Relaxed structures from a DFT study of one Pd atom on free-standing monolayer 1T-PtS2 with one S vacancy in the upper face

They can include metastable forms and reference structures, such as a clean host or a free molecule. Learned potentials proposed many of the starting structures, and made any amorphous part.

A slab (PdPt16S31), relaxed in r2SCAN+rVV10:
48
Lattice="14.0943 0 0 -7.0471 12.206 0 0 0 16" pbc="T T F"
S -0.002 2.025 6.633
S 3.568 2.062 6.635
S 10.522 2.063 6.634
S 7.045 8.084 6.633
S -5.296 11.195 6.632
S 5.292 11.195 6.632
S 7.045 2.038 6.677
S -1.768 5.083 6.66
S 1.764 5.083 6.66
S 5.285 5.086 6.676
S 8.805 5.086 6.676
S -3.531 8.137 6.66
S -0.002 8.139 6.658
S 3.526 8.137 6.66
S -1.765 11.196 6.66
S 1.761 11.195 6.66
Pt 1.761 1.019 7.841
Pt 12.329 1.019 7.84
Pt 7.045 10.171 7.839
Pt 5.276 1.019 7.918
Pt 8.814 1.018 7.918
Pt -0.002 4.061 7.893
Pt 3.518 4.063 7.918
Pt 7.045 4.07 7.924
Pt 10.572 4.063 7.918
Pt -1.766 7.12 7.906
Pt 1.761 7.121 7.906
Pt 5.287 7.128 7.917
Pt 8.803 7.128 7.918
Pt -3.533 10.177 7.893
Pt -0.002 10.175 7.906
Pt 3.529 10.177 7.892
S 3.479 0.001 9.139
S 10.611 0.001 9.138
S 1.738 3.016 9.139
S 12.352 3.015 9.138
S -0.002 6.098 9.15
S -1.769 9.159 9.149
S 1.765 9.159 9.149
S 5.305 9.192 9.137
S 8.785 9.193 9.138
S 5.28 3.051 9.171
S 8.811 3.051 9.171
S -3.523 6.106 9.162
S 3.519 6.106 9.163
S 7.045 6.109 9.171
S -0.002 12.204 9.163
Pd 14.091 0 9.368

A slab (PdPt16S31), relaxed in r2SCAN+rVV10:
48
Lattice="14.0943 0 0 -7.0471 12.206 0 0 0 16" pbc="T T F"
Pd -0.002 0.005 5.98
S -0.002 1.959 7.423
S -5.353 11.228 7.423
S 5.349 11.228 7.423
S 3.535 2.044 7.507
S 7.045 2.045 7.524
S 10.555 2.044 7.507
S -1.774 5.085 7.485
S 1.77 5.085 7.485
S 5.291 5.082 7.524
S 8.799 5.082 7.524
S -3.532 8.131 7.485
S -0.002 8.138 7.502
S 3.528 8.131 7.485
S 7.045 8.122 7.507
S -1.761 11.2 7.485
S 1.756 11.2 7.485
Pt 1.722 0.997 8.686
Pt 12.369 0.996 8.685
Pt -0.002 4.056 8.7
Pt -1.762 7.122 8.749
Pt 1.758 7.122 8.749
Pt -3.538 10.18 8.7
Pt -0.002 10.171 8.749
Pt 3.534 10.18 8.7
Pt 7.045 10.217 8.685
Pt 5.264 1.015 8.758
Pt 8.826 1.015 8.758
Pt 3.509 4.055 8.758
Pt 7.045 4.07 8.782
Pt 10.581 4.055 8.758
Pt 5.29 7.14 8.758
Pt 8.8 7.14 8.758
S 7.045 0.003 9.991
S -1.722 3.008 9.966
S 1.718 3.008 9.967
S 5.271 3.046 10.02
S 8.819 3.046 10.02
S -0.002 6.09 9.981
S 3.523 6.103 9.991
S 7.045 6.118 10.02
S 10.567 6.103 9.991
S -5.306 9.214 9.966
S -1.777 9.163 9.981
S 1.772 9.163 9.98
S 5.301 9.215 9.966
S -3.585 12.193 9.967
S 3.581 12.193 9.966

A slab (PdPt16S31), relaxed in r2SCAN+rVV10:
48
Lattice="14.0943 0 0 -7.0471 12.206 0 0 0 16" pbc="T T F"
S -0.26 2.336 6.502
S -5.156 10.816 6.501
S 5.318 11.21 6.518
S 10.449 2.097 6.613
S 7.039 8.005 6.612
S 8.737 5.046 6.684
S -1.822 5.106 6.66
S -3.539 8.078 6.66
S -0.002 8.139 6.709
S 3.524 8.125 6.652
S 1.749 11.199 6.652
S 6.938 2.014 6.764
S 5.211 5.005 6.763
S 1.75 5.11 6.768
S -1.749 11.171 6.768
Pd 1.125 0.652 6.942
S 3.21 1.856 7.293
Pt 12.302 1.067 7.692
Pt 7.073 10.124 7.692
Pt 3.558 10.194 7.842
Pt 8.805 1.015 7.923
Pt 10.527 4.058 7.919
Pt -1.773 7.116 7.941
Pt 5.279 7.122 7.923
Pt 8.776 7.091 7.919
Pt 7.001 4.044 7.994
Pt -0.075 4.159 7.963
Pt 1.769 7.156 7.965
Pt -3.485 10.065 7.962
Pt 0.032 10.163 7.964
Pt 5.288 0.933 8.108
Pt 3.45 4.117 8.108
S 10.67 0.014 9.06
S 12.292 3.014 9.128
S 8.754 9.142 9.127
S 5.345 9.237 9.06
S 8.795 3.034 9.201
S 7.023 6.103 9.201
S 10.549 6.093 9.178
S -0.012 6.176 9.242
S 3.536 6.188 9.227
S -1.707 9.111 9.242
S 1.831 9.197 9.171
S 0.077 12.178 9.227
Pt 2.319 1.341 9.309
S 5.267 3.043 9.33
S 1.585 3.451 9.499
S -3.268 11.857 9.499

A slab (PdPt16S31), relaxed in r2SCAN+rVV10:
48
Lattice="14.0943 0 0 -7.0471 12.206 0 0 0 16" pbc="T T F"
Pd 7.048 9.712 6.15
S 7.045 7.699 7.012
S 7.045 2.04 7.345
S -0.002 2.069 7.326
S 5.271 5.044 7.318
S 8.819 5.044 7.318
S -1.769 5.101 7.333
S 1.764 5.101 7.333
S -3.537 8.165 7.288
S -0.002 8.16 7.309
S 3.533 8.165 7.288
S -5.346 11.231 7.347
S -1.774 11.22 7.316
S 1.77 11.22 7.316
S 5.342 11.231 7.348
S 3.526 2.068 7.355
S 10.564 2.068 7.356
Pt 1.728 1.051 8.533
Pt 12.362 1.051 8.533
Pt 5.295 7.132 8.515
Pt 8.794 7.132 8.515
Pt -3.547 10.191 8.546
Pt 3.542 10.191 8.546
Pt 5.261 1.031 8.59
Pt 8.829 1.031 8.59
Pt -0.002 4.099 8.58
Pt 3.505 4.075 8.605
Pt 7.045 4.069 8.586
Pt 10.584 4.075 8.605
Pt -1.771 7.15 8.557
Pt 1.766 7.15 8.557
Pt -0.002 10.196 8.557
Pt 7.045 10.358 8.704
S 3.46 0.012 9.81
S 7.045 0.016 9.814
S 10.63 0.011 9.81
S -1.725 3.054 9.848
S 1.721 3.053 9.848
S 5.278 3.064 9.85
S 8.811 3.064 9.85
S -0.002 6.147 9.812
S 7.045 6.127 9.786
S -3.541 6.154 9.812
S 3.536 6.154 9.812
S -1.782 9.187 9.79
S 1.777 9.187 9.79
S 5.322 9.181 9.778
S 8.767 9.18 9.778
